Relaxed structures: F-43m BeSe(110) on F-43m TaRuSb(110)

3 cells of BeSe(110) on 2 of TaRuSb(110), with [1-1-2] along [001]; the film is strained by −2.8% and −2.8% in the plane and +1.6% along its normal. The learned potential PET-MAD placed the film on the substrate, for up to three pairs of terminations. DFT then relaxed up to 6 Å on each side of the interface, with the rest of the substrate held and the rest of the film rigid, and the same atoms of each slab alone.

The interface (30 Be, 22 Ru, 22 Sb, 30 Se and 22 Ta atoms), relaxed in r2SCAN+rVV10:
126
Lattice="0 6.1405 0 -8.684 0 0 0 0 56" pbc="T T F"
Sb -8.681 2.966 7.565
Sb -4.339 2.966 7.565
Ru -6.508 4.646 7.876
Ru -2.166 4.646 7.876
Ta -8.682 6.138 7.877
Ta -4.34 6.138 7.877
Ta -6.511 3.086 9.847
Ta -2.169 3.086 9.847
Ru -4.342 1.496 9.917
Ru 0 1.496 9.917
Sb -6.513 0.018 9.972
Sb -2.171 0.018 9.972
Sb -4.342 3.068 12.059
Sb 0 3.068 12.059
Ru -6.513 4.607 12.094
Ru -2.171 4.607 12.094
Ta -8.682 6.13 12.106
Ta -4.34 6.13 12.106
Sb -6.513 0 14.244
Sb -2.171 0 14.244
Ru -4.342 1.535 14.244
Ru 0 1.535 14.244
Ta -6.513 3.07 14.244
Ta -2.171 3.07 14.244
Ta -4.342 0 16.415
Ta 0 0 16.415
Sb -4.342 3.07 16.415
Sb 0 3.07 16.415
Ru -6.513 4.605 16.415
Ru -2.171 4.605 16.415
Sb -6.513 0 18.586
Sb -2.171 0 18.586
Ru -4.342 1.535 18.586
Ru 0 1.535 18.586
Ta -6.513 3.07 18.586
Ta -2.171 3.07 18.586
Ta -4.342 0 20.757
Ta 0 0 20.757
Sb -4.342 3.07 20.757
Sb 0 3.07 20.757
Ru -6.513 4.605 20.757
Ru -2.171 4.605 20.757
Sb -6.513 0 22.928
Sb -2.171 0 22.928
Ru -4.342 1.535 22.928
Ru 0 1.535 22.928
Ta -6.513 3.07 22.928
Ta -2.171 3.07 22.928
Ta -4.344 0.008 25.098
Sb -8.682 3.075 25.095
Sb -4.342 3.098 25.065
Ru -6.517 4.617 25.108
Ru -2.167 4.606 25.127
Ta -0.005 6.137 25.101
Ru -0.029 1.505 27.233
Ru -4.337 1.557 27.185
Sb -6.505 0.037 27.275
Sb -2.206 0.005 27.292
Ta -6.487 3.124 27.264
Ta -2.182 3.091 27.292
Sb -8.608 3.005 29.343
Ta -0.056 0.011 29.419
Sb -4.344 3.113 29.356
Ta -4.344 0.157 29.486
Ru -6.488 4.736 29.462
Ru -2.153 4.787 29.601
Be -2.425 0.744 31.487
Be -5.508 5.018 31.724
Se -7.708 5.267 31.742
Se -1.983 3.137 31.755
Se -4.688 0.85 31.902
Be -8.526 3.217 31.881
Se -1.847 0.013 33.555
Be -5.469 2.016 33.635
Se -7.652 2.107 33.572
Se -4.788 4.046 33.582
Be -2.601 4.088 33.608
Be -8.374 0.068 33.675
Be -2.569 1.011 35.412
Be -8.373 3.077 35.442
Se -1.873 3.083 35.442
Se -7.651 5.14 35.446
Be -5.472 5.085 35.427
Se -4.759 1.007 35.451
Se -1.868 0.011 37.281
Be -5.471 2.038 37.281
Se -7.657 2.058 37.281
Se -4.763 4.105 37.281
Be -2.577 4.085 37.281
Be -8.366 6.132 37.281
Se -4.763 1.035 39.132
Be -2.577 1.014 39.132
Be -8.366 3.061 39.132
Se -1.868 3.082 39.132
Se -7.657 5.128 39.132
Be -5.471 5.108 39.132
Se -1.868 0.011 40.983
Be -5.471 2.038 40.983
Se -7.657 2.058 40.983
Se -4.763 4.105 40.983
Be -2.577 4.085 40.983
Be -8.366 6.132 40.983
Se -4.763 1.035 42.834
Be -2.577 1.014 42.834
Be -8.366 3.061 42.834
Se -1.868 3.082 42.834
Se -7.657 5.128 42.834
Be -5.471 5.108 42.834
Se -1.874 0.02 44.688
Be -5.476 2.044 44.655
Se -7.664 2.067 44.688
Se -4.769 4.113 44.688
Be -2.581 4.091 44.655
Be -8.371 6.137 44.655
Se -4.763 1.036 46.502
Se -1.869 3.083 46.502
Se -7.658 5.13 46.502
Be -2.57 1.005 46.588
Be -8.36 3.052 46.588
Be -5.465 5.099 46.588
Be -8.58 0.294 47.945
Be -5.686 2.341 47.945
Be -2.791 4.388 47.945
Se -1.928 0.098 48.518
Se -7.718 2.144 48.518
Se -4.823 4.191 48.518

The strained slab of F-43m BeSe(110) alone (30 Be and 30 Se atoms), relaxed in r2SCAN+rVV10:
60
Lattice="0 6.1405 0 -8.684 0 0 0 0 30.24" pbc="T T F"
Se -4.842 1.187 6.649
Se -1.947 3.234 6.649
Se -7.736 5.281 6.649
Be -2.803 1.375 7.214
Be -8.592 3.422 7.214
Be -5.698 5.469 7.214
Be -8.382 0.054 8.577
Be -5.487 2.101 8.577
Be -2.593 4.147 8.577
Se -1.89 0.083 8.669
Se -7.679 2.13 8.669
Se -4.784 4.177 8.669
Se -4.792 1.117 10.483
Be -2.603 1.091 10.518
Be -8.392 3.138 10.518
Se -1.897 3.164 10.483
Se -7.687 5.211 10.483
Be -5.497 5.185 10.518
Be -8.388 0.063 12.343
Se -1.89 0.083 12.343
Se -7.679 2.13 12.343
Be -5.493 2.11 12.343
Se -4.784 4.177 12.343
Be -2.598 4.157 12.343
Se -4.784 1.107 14.194
Be -2.598 1.087 14.194
Be -8.388 3.133 14.194
Se -1.89 3.154 14.194
Se -7.679 5.2 14.194
Be -5.493 5.18 14.194
Be -8.388 0.063 16.045
Se -1.89 0.083 16.045
Se -7.679 2.13 16.045
Be -5.493 2.11 16.045
Se -4.784 4.177 16.045
Be -2.598 4.157 16.045
Se -4.784 1.107 17.896
Be -2.598 1.087 17.896
Be -8.388 3.133 17.896
Se -1.89 3.154 17.896
Se -7.679 5.2 17.896
Be -5.493 5.18 17.896
Be -8.392 0.069 19.718
Be -5.498 2.116 19.718
Be -2.603 4.163 19.718
Se -1.896 0.092 19.751
Se -7.685 2.139 19.751
Se -4.791 4.186 19.751
Se -4.785 1.108 21.564
Se -1.89 3.155 21.564
Se -7.68 5.202 21.564
Be -2.592 1.077 21.651
Be -8.381 3.124 21.651
Be -5.486 5.171 21.651
Be -8.602 0.366 23.007
Be -5.707 2.413 23.007
Be -2.812 4.46 23.007
Se -1.95 0.17 23.581
Se -7.739 2.216 23.581
Se -4.845 4.263 23.581
